Relaxed structures from a DFT study of a vacancy of S next to interstitial H in ZnS (F-43m)

They can include metastable forms and reference structures, such as a clean host or a free molecule. Learned potentials proposed many of the starting structures, and made any amorphous part.

A periodic cell (HS127Zn128, charge -1), relaxed in r2SCAN:
256
Lattice="-10.7803 10.7803 10.7803 10.7803 -10.7803 10.7803 10.7803 10.7803 -10.7803" pbc="T T T"
Zn 8.096 10.752 -8.082
S 12.111 9.399 -6.752
S 9.439 6.737 -6.676
S 6.75 9.407 -6.737
S 9.432 12.116 -6.732
Zn 5.402 5.381 -5.37
Zn 16.144 5.39 -5.392
Zn 8.094 8.073 -5.37
Zn 13.466 8.076 -5.387
Zn 5.401 10.758 -5.401
Zn 10.78 10.754 -5.392
Zn 8.084 13.467 -5.386
Zn 10.808 5.418 -5.349
S 4.035 4.044 -4.015
S 9.432 4.043 -4.017
S 14.83 4.041 -4.015
S 6.733 6.742 -4.011
S 12.147 6.758 -3.988
S 4.044 9.431 -4.041
S 9.431 9.44 -4.015
S 6.728 12.124 -4.04
Zn 5.375 2.692 -2.667
Zn 10.777 2.698 -2.682
Zn 16.177 2.689 -2.682
Zn 2.687 5.397 -2.682
Zn 8.088 5.387 -2.682
Zn 13.489 5.393 -2.667
Zn 5.386 8.089 -2.68
Zn 10.783 8.1 -2.667
Zn 8.078 10.788 -2.682
Zn 5.37 13.471 -2.693
S 6.727 14.824 -1.355
S 4.024 17.507 -1.352
S 4.023 1.335 -1.329
S 9.435 1.339 -1.327
S 14.839 1.332 -1.33
S 6.729 4.046 -1.327
S 12.136 4.04 -1.327
S 9.429 6.746 -1.327
S 4.025 6.753 -1.33
S 6.721 9.45 -1.33
S 4.012 12.142 -1.336
Zn 2.675 2.689 0.008
Zn 8.075 2.686 0.008
Zn 13.488 2.685 0.007
Zn 5.377 5.4 0.007
Zn 10.789 5.4 0.008
Zn 2.678 8.116 0.008
Zn 8.075 8.098 0.007
Zn 5.359 10.796 0.008
Zn 0.019 10.851 0.039
Zn 2.624 13.456 0.039
Zn 5.365 16.155 0
Zn 2.601 18.772 0.013
S 1.33 1.334 1.348
S 6.715 1.326 1.342
S 17.534 1.332 1.347
S -1.348 4.043 1.347
S 4.026 4.043 1.348
S 9.432 4.043 1.348
S 14.839 4.042 1.348
S 1.33 6.753 1.347
S 12.149 6.76 1.342
S 9.431 9.449 1.348
S -1.347 9.461 1.346
S 6.722 12.145 1.347
S 4.014 14.822 1.346
S 1.201 17.372 1.287
S 12.153 1.322 1.355
S 6.712 6.763 1.355
S 3.974 9.501 1.366
S 1.164 12.311 1.423
Zn 2.673 -0.029 2.689
Zn 8.076 -0.015 2.685
Zn 13.522 -0.047 2.679
Zn -0.011 2.686 2.696
Zn 5.375 2.686 2.685
Zn 10.791 2.684 2.682
Zn 16.19 2.686 2.687
Zn -2.685 5.399 2.696
Zn 2.675 5.399 2.687
Zn 8.073 5.401 2.682
Zn 13.489 5.399 2.685
Zn -0.012 8.114 2.698
Zn 5.343 8.132 2.679
Zn 10.789 8.1 2.685
Zn 8.076 10.8 2.687
Zn -2.665 10.854 2.695
Zn 2.564 10.911 2.666
Zn 5.361 13.487 2.698
Zn 2.621 16.139 2.695
Zn -0.031 18.792 2.695
Zn -0.486 13.961 2.776
Zn -2.21 15.685 2.776
S 6.722 -1.364 4.025
S 12.143 -1.368 4.025
S 4.025 1.333 4.025
S 9.431 1.338 4.022
S 14.843 1.332 4.025
S -4.03 4.041 4.036
S 1.334 4.044 4.036
S 6.728 4.041 4.022
S 12.137 4.044 4.022
S -1.347 6.75 4.049
S 9.433 6.747 4.022
S 4.022 6.753 4.025
S -4.027 9.467 4.028
S 1.335 9.459 4.043
S 6.722 9.453 4.025
S 4.016 12.14 4.043
S 6.725 14.822 4.049
S 4.008 17.502 4.028
S -1.354 12.129 4.104
S -4.042 14.816 4.104
S 1.346 14.829 4.104
Zn 10.788 -5.39 5.394
Zn 8.077 -2.708 5.374
Zn 13.497 -2.706 5.379
Zn 5.381 -0.008 5.373
Zn 10.787 -0.016 5.358
Zn 2.682 2.688 5.374
Zn 8.084 2.694 5.367
Zn 13.491 2.687 5.358
Zn 0 5.399 5.394
Zn 5.374 5.398 5.358
Zn 10.78 5.391 5.367
Zn -2.695 8.112 5.388
Zn 2.684 8.107 5.379
Zn 8.077 8.101 5.358
Zn -5.382 10.789 5.394
Zn -0.01 10.793 5.41
Zn 5.368 10.791 5.379
Zn -2.723 13.447 5.432
Zn 2.682 13.485 5.41
Zn 8.076 13.475 5.394
S 9.432 -6.738 6.737
S 6.728 -4.042 6.732
S 12.131 -4.034 6.74
S 9.435 -1.36 6.706
S 4.042 -1.348 6.734
S 1.348 1.338 6.732
S 6.733 1.343 6.708
S 12.146 1.329 6.689
S -1.348 4.043 6.737
S 4.03 4.045 6.706
S 9.432 4.043 6.708
S 14.835 4.04 6.706
S -4.044 6.747 6.733
S 1.356 6.742 6.74
S 12.132 6.742 6.708
S 6.719 6.756 6.689
S 4.041 9.434 6.74
S 9.43 9.445 6.706
S 6.733 12.119 6.74
S -1.347 9.425 6.766
S -4.063 12.108 6.793
S 1.352 12.123 6.769
Zn 8.086 -0.011 8.048
Zn 5.379 2.696 8.049
Zn 10.8 2.675 8.031
Zn 8.065 5.41 8.031
Zn 13.486 5.389 8.049
Zn 10.779 8.096 8.049
Zn 8.083 -5.384 8.081
Zn 5.395 -2.682 8.09
Zn 10.784 -2.676 8.087
Zn 2.707 0.005 8.09
Zn 13.472 0.003 8.083
Zn 0.005 2.694 8.081
Zn -2.701 5.392 8.081
Zn 2.714 5.394 8.087
Zn -5.403 8.08 8.09
Zn 0.006 8.078 8.098
Zn 5.392 8.083 8.083
Zn -8.091 10.768 8.09
Zn -2.698 10.766 8.114
Zn 2.699 10.776 8.1
Zn 8.08 10.761 8.087
S 6.749 -6.738 9.438
S 12.116 -6.738 9.438
S 9.431 -4.032 9.426
S 6.748 -1.329 9.428
S 12.113 -1.317 9.444
S 9.46 1.317 9.359
S -1.348 1.359 9.438
S 4.06 1.358 9.428
S 1.358 4.042 9.426
S 12.158 4.015 9.359
S 6.706 4.07 9.359
S -1.348 6.726 9.438
S 4.073 6.723 9.444
S 9.404 6.768 9.359
S 6.752 9.402 9.444
S 12.116 9.415 9.428
S 9.433 12.117 9.426
S 4.061 -4.03 9.451
S 1.36 -1.328 9.451
S -4.056 9.413 9.451
S 1.363 9.416 9.45
Zn 8.247 2.857 10.61
Zn 10.617 5.227 10.61
Zn 8.093 -8.094 10.78
Zn 5.409 -5.384 10.788
Zn 10.772 -5.381 10.78
Zn 2.733 -2.657 10.792
Zn 8.1 -2.67 10.781
Zn 0.006 0.019 10.788
Zn 5.483 0.094 10.793
Zn -2.705 2.703 10.78
Zn 2.72 2.711 10.781
H 9.432 4.042 10.843
Zn 0.009 5.382 10.78
Zn 5.461 5.409 10.819
Zn 8.065 8.014 10.819
Zn -2.702 8.066 10.788
Zn 2.726 8.069 10.789
Zn -5.429 10.742 10.792
Zn 5.406 10.749 10.789
Zn 0.009 10.767 10.788
Zn 10.764 10.755 10.781
S 6.754 -4.029 12.128
S 4.1 -1.29 12.113
S 1.361 1.364 12.128
S 6.883 1.493 12.067
S -1.348 4.043 12.127
S 4.07 4.044 12.126
S -4.057 6.721 12.128
S 1.362 6.721 12.127
S -6.796 9.375 12.113
S -1.347 9.417 12.128
S 4.11 9.365 12.147
S 9.431 9.405 12.126
S 6.921 6.554 12.204
Zn 5.52 7.955 13.446
Zn 5.412 -2.666 13.47
Zn 2.724 0.022 13.47
Zn 0.009 2.705 13.476
Zn 5.463 2.726 13.475
Zn -2.705 5.38 13.476
Zn 2.723 5.379 13.479
Zn -5.42 8.063 13.47
Zn 0.008 8.066 13.467
S 4.059 -4.028 14.806
S 1.362 -1.331 14.806
S -1.349 1.36 14.817
S 4.076 1.364 14.808
S 1.359 4.043 14.829
S -1.347 6.725 14.817
S 4.068 6.725 14.824
Zn 5.403 -5.383 16.154
Zn 2.703 -2.687 16.153
Zn 0.007 0.013 16.154
Zn 2.721 2.695 16.169
S 4.042 -1.347 17.514
S 1.357 1.347 17.513
Zn 0.001 2.689 18.861
